Relaxed point defects in MgZnS2 (P-4m2)

Each is one defect in a periodic cell, named by the atoms that it adds and removes. Nearby atoms may have rearranged, and its site needn't be the most stable one. Unless it was free, the lattice is the bulk crystal's, which may come from another functional.

One interstitial Ni atom (Mg12NiS24Zn12, charge +3, atomic moments summing to 2.5 μB), relaxed in HSE06:
49
Lattice="-3.8998 -7.7996 -5.548 3.8998 -7.7996 5.548 -7.7996 3.8998 5.548" pbc="T T T"
Zn -1.963 -9.758 -2.756
Zn -6.026 -5.865 -2.623
Zn -1.914 -5.86 -2.57
S -5.809 -7.817 -1.464
S -5.751 -3.897 -1.486
S -1.984 -11.693 -1.449
S -1.932 -7.833 -1.429
S -1.904 -3.884 -1.422
Mg -0.142 -11.562 0.019
Mg -7.734 -7.826 0.013
Mg -3.88 -7.81 0.004
Mg -7.608 -4.037 0.013
Mg -3.836 -3.935 0.019
Mg 0.014 -3.928 0.049
Mg -0.117 -0.148 0
Mg -0.026 -7.773 0.06
S 0.181 -13.66 1.345
S -7.903 -1.95 1.344
S -3.858 -9.752 1.446
S -3.881 -1.953 1.418
S 0.012 -9.717 1.483
S -7.778 -5.907 1.496
S -3.872 -5.882 1.466
S 0.017 -5.845 1.477
S 0.014 -1.987 1.472
Zn -5.828 -9.745 2.592
Zn -5.808 -5.617 2.629
Zn 1.932 -9.752 2.802
Zn -1.938 -9.703 2.78
Zn -1.915 -5.829 2.787
Zn 1.943 -5.836 2.788
Zn -1.938 -1.976 2.765
Zn -5.575 -1.958 2.941
S -1.912 -7.778 4.102
S 1.941 -7.796 4.076
S -1.977 -3.895 4.092
S -5.826 -0.006 4.14
S -5.803 -11.549 4.244
S -5.833 -7.949 4.243
S -5.866 -3.896 4.154
Mg 0.027 -7.798 5.528
Mg -0.035 -3.865 5.511
Ni -5.819 -9.747 5.57
Mg -3.747 -7.638 5.57
Mg -3.868 -3.879 5.568
S 0.026 -5.821 6.976
S -3.911 -1.946 7.008
S -3.881 -5.786 7.066
Zn -1.91 -6.088 8.177

One interstitial Ni atom (Mg12NiS24Zn12, charge +2, atomic moments summing to 1.8 μB), relaxed in HSE06:
49
Lattice="-3.8998 -7.7996 -5.548 3.8998 -7.7996 5.548 -7.7996 3.8998 5.548" pbc="T T T"
Ni -3.8 -7.827 -2.773
Zn -6 -5.741 -2.791
S -5.749 -7.817 -1.513
S -5.861 -3.891 -1.452
S -1.968 -11.746 -1.443
S -1.972 -7.821 -1.435
S -1.959 -3.876 -1.425
Mg -7.803 -3.904 -0.003
Mg -3.927 -3.918 -0.005
Mg 0.048 -7.81 0.08
Mg -3.91 -7.813 0.192
S -0.024 -9.807 1.424
S -7.749 -5.869 1.422
S -0.015 -5.819 1.44
S -7.776 -1.954 1.43
S -3.953 -1.959 1.414
S -0.02 -1.895 1.436
S -0.012 -13.743 1.459
S -3.902 -9.811 1.463
S -3.917 -5.82 1.472
Zn -9.629 -6.01 2.734
Zn -2.104 -2.089 2.747
Zn -5.853 -9.79 2.765
Zn -1.957 -9.741 2.769
Zn -5.839 -5.873 2.823
Zn -1.962 -5.871 2.771
Zn -5.856 -1.987 2.796
Zn -9.636 -1.813 2.754
S 1.89 -7.813 4.013
S -5.816 -11.734 4.075
S -5.85 -7.849 4.09
S -1.959 -7.81 4.078
S -5.88 -3.921 4.123
S -1.973 -3.932 4.092
S -5.805 -0.004 4.075
Mg -7.794 -7.799 5.486
Mg -3.894 -7.801 5.524
Mg -0.015 -7.822 5.501
Mg -0.032 -3.911 5.528
Mg -7.765 -0.046 5.475
Mg -3.916 -3.937 5.55
Mg -3.905 -0.029 5.559
S -0.026 -5.876 6.937
S -3.907 -5.879 6.99
S -3.883 -1.971 6.963
Zn -5.861 -5.871 8.271
Zn -1.955 -5.867 8.284
Zn -5.839 -1.959 8.265
Mg -3.931 -3.909 10.869

One interstitial Ni atom (Mg12NiS24Zn12, charge +1, atomic moments summing to 1 μB), loosely relaxed in HSE06:
49
Lattice="-3.8998 -7.7996 -5.548 3.8998 -7.7996 5.548 -7.7996 3.8998 5.548" pbc="T T T"
Zn -2.055 -9.836 -2.799
Zn -5.89 -5.834 -2.823
Zn -2.048 -5.798 -2.778
S -1.991 -11.718 -1.462
S -5.885 -7.78 -1.486
S -1.978 -7.814 -1.461
S -5.862 -3.893 -1.499
S -1.971 -3.897 -1.466
Mg -7.839 -3.914 -0.153
Mg -0.047 -11.703 -0.014
Mg -3.967 -7.807 -0.016
Mg -3.933 -3.895 -0.038
Mg -0.03 -3.906 -0.02
Mg -0.056 -7.797 0.096
S -0.035 -13.658 1.413
S -0.029 -9.773 1.444
S -3.936 -9.749 1.412
S -7.833 -5.853 1.4
S -3.925 -5.847 1.403
S -7.841 -1.975 1.395
S -0.053 -1.957 1.418
S -3.924 -1.944 1.396
S -0.037 -5.823 1.453
Zn -5.883 -9.759 2.723
Zn -1.992 -9.731 2.741
Zn -5.81 -5.936 2.748
Zn -5.823 -1.874 2.718
Zn 1.925 -9.747 2.761
Zn 1.922 -5.865 2.764
Zn -1.994 -5.829 2.761
Ni -7.824 -3.92 2.756
Zn -1.996 -1.932 2.75
S -5.913 -11.708 4.035
S -5.902 -7.828 4.079
S -1.994 -7.792 4.069
S 1.926 -7.807 4.082
S -5.912 -3.895 4.074
S -2.011 -3.883 4.077
S -5.896 0.012 4.066
Mg -3.94 -7.786 5.494
Mg -0.036 -7.789 5.502
Mg 3.872 -7.807 5.52
Mg -0.056 -3.902 5.519
Mg -3.94 -0.034 5.479
Mg -3.921 -3.901 5.556
S -3.947 -5.865 6.958
S -0.038 -5.852 6.956
S -3.949 -1.941 6.963
Zn -1.979 -5.849 8.264

One interstitial Ni atom (Mg12NiS24Zn12), relaxed in HSE06:
49
Lattice="-3.8998 -7.7996 -5.548 3.8998 -7.7996 5.548 -7.7996 3.8998 5.548" pbc="T T T"
Zn -2.079 -9.8 -2.782
Zn -5.888 -5.837 -2.819
Zn -2.039 -5.826 -2.8
S -1.976 -11.71 -1.469
S -5.909 -7.784 -1.481
S -5.845 -3.883 -1.516
S -1.978 -3.897 -1.485
S -2.028 -7.753 -1.361
Mg -7.804 -3.905 -0.121
Mg -3.999 -7.786 0.004
Mg -0.018 -7.789 -0.013
Mg -11.68 -3.912 -0.004
Mg -3.924 -3.907 -0.034
Mg -0.041 -3.927 -0.032
S -0.05 -13.635 1.396
S -3.927 -9.747 1.421
S -0.005 -9.74 1.421
S -7.749 -5.811 1.395
S -3.907 -5.836 1.433
S -0.008 -5.849 1.441
S -7.787 -2.008 1.427
S -3.927 -1.952 1.405
S -0.079 -1.979 1.409
Ni -8.495 -4.01 2.481
Zn -5.87 -9.748 2.746
Zn -1.963 -9.721 2.724
Zn -5.834 -5.849 2.773
Zn -1.964 -5.838 2.754
Zn -5.838 -1.963 2.764
Zn -2.007 -1.942 2.754
S -5.878 -11.711 4.039
S -5.864 -7.808 4.084
S -1.976 -7.795 4.076
S 1.955 -7.805 4.089
S -5.843 -3.899 4.111
S -1.976 -3.888 4.083
S -5.885 -0.005 4.078
Mg -7.822 -7.777 5.514
Mg -3.92 -7.837 5.533
Mg -0.014 -7.804 5.505
Mg -0.027 -3.895 5.523
Mg -3.948 0.021 5.528
Mg -3.9 -3.903 5.558
S -3.92 -5.878 6.965
S -0.031 -5.855 6.952
S -3.919 -1.93 6.972
Zn -1.97 -5.869 8.283
Zn -5.861 -5.843 8.301
Zn -5.859 -1.964 8.306
